Relaxed surfaces of GeIrSe (P21/c)

Miller indices refer to the conventional cell with roughly a = 6.1 Å, b = 6.1 Å, c = 6.2 Å, beta = 113.6°. A slab's termination, or an adsorbate's site, needn't be the most stable one. Unless it was free, the lattice is the bulk crystal's, which may come from another functional.

A (100) slab (8 Ge, 8 Ir and 8 Se atoms), relaxed in r2SCAN+rVV10:
24
Lattice="6.1336 0 0 0 6.2427 0 0 0 23.7675" pbc="T T F"
Se 0.709 0.003 7.131
Se 2.358 3.124 7.131
Ir 3.007 0.851 7.876
Ir 0.059 3.972 7.876
Ge 5.26 1.692 8.148
Ge 3.94 4.814 8.148
Ge 2.204 1.514 9.997
Ge 0.862 4.635 9.997
Ir 0.011 2.408 10.368
Ir 3.055 5.529 10.368
Se 5.397 0.051 10.978
Se 3.803 3.172 10.978
Se 0.736 2.393 12.79
Se 2.331 5.515 12.79
Ir 6.122 0.036 13.4
Ir 3.078 3.158 13.4
Ge 3.929 0.93 13.77
Ge 5.271 4.052 13.77
Ge 0.873 0.752 15.62
Ge 2.194 3.873 15.62
Ir 3.126 1.593 15.892
Ir 6.074 4.714 15.892
Se 5.424 2.441 16.637
Se 3.776 5.563 16.637

A (001) slab (8 Ge, 8 Ir and 8 Se atoms), relaxed in r2SCAN+rVV10:
24
Lattice="6.131 0 0 0 6.1336 0 0 0 24.264" pbc="T T F"
Se 2.974 2.364 7.193
Ge 6.035 0.92 7.619
Ir 2.066 0.078 7.821
Ir 5.12 3.017 8.123
Ge 1.276 3.967 8.183
Se 4.34 5.395 8.402
Se 1.756 0.745 10.107
Ge 4.731 2.215 10.308
Ir 0.856 3.091 10.471
Ir 3.98 0.031 10.929
Ge 0.104 5.254 11.117
Se 3.098 3.816 11.35
Se 0.545 2.318 12.914
Ge 3.538 0.879 13.147
Ir 5.793 6.102 13.334
Ir 2.786 3.042 13.793
Ge 5.042 3.919 13.956
Se 1.887 5.389 14.157
Se 5.433 0.739 15.862
Ge 2.367 2.166 16.081
Ir 4.653 3.116 16.141
Ir 1.577 6.055 16.443
Ge 3.738 5.213 16.645
Se 0.668 3.77 17.07
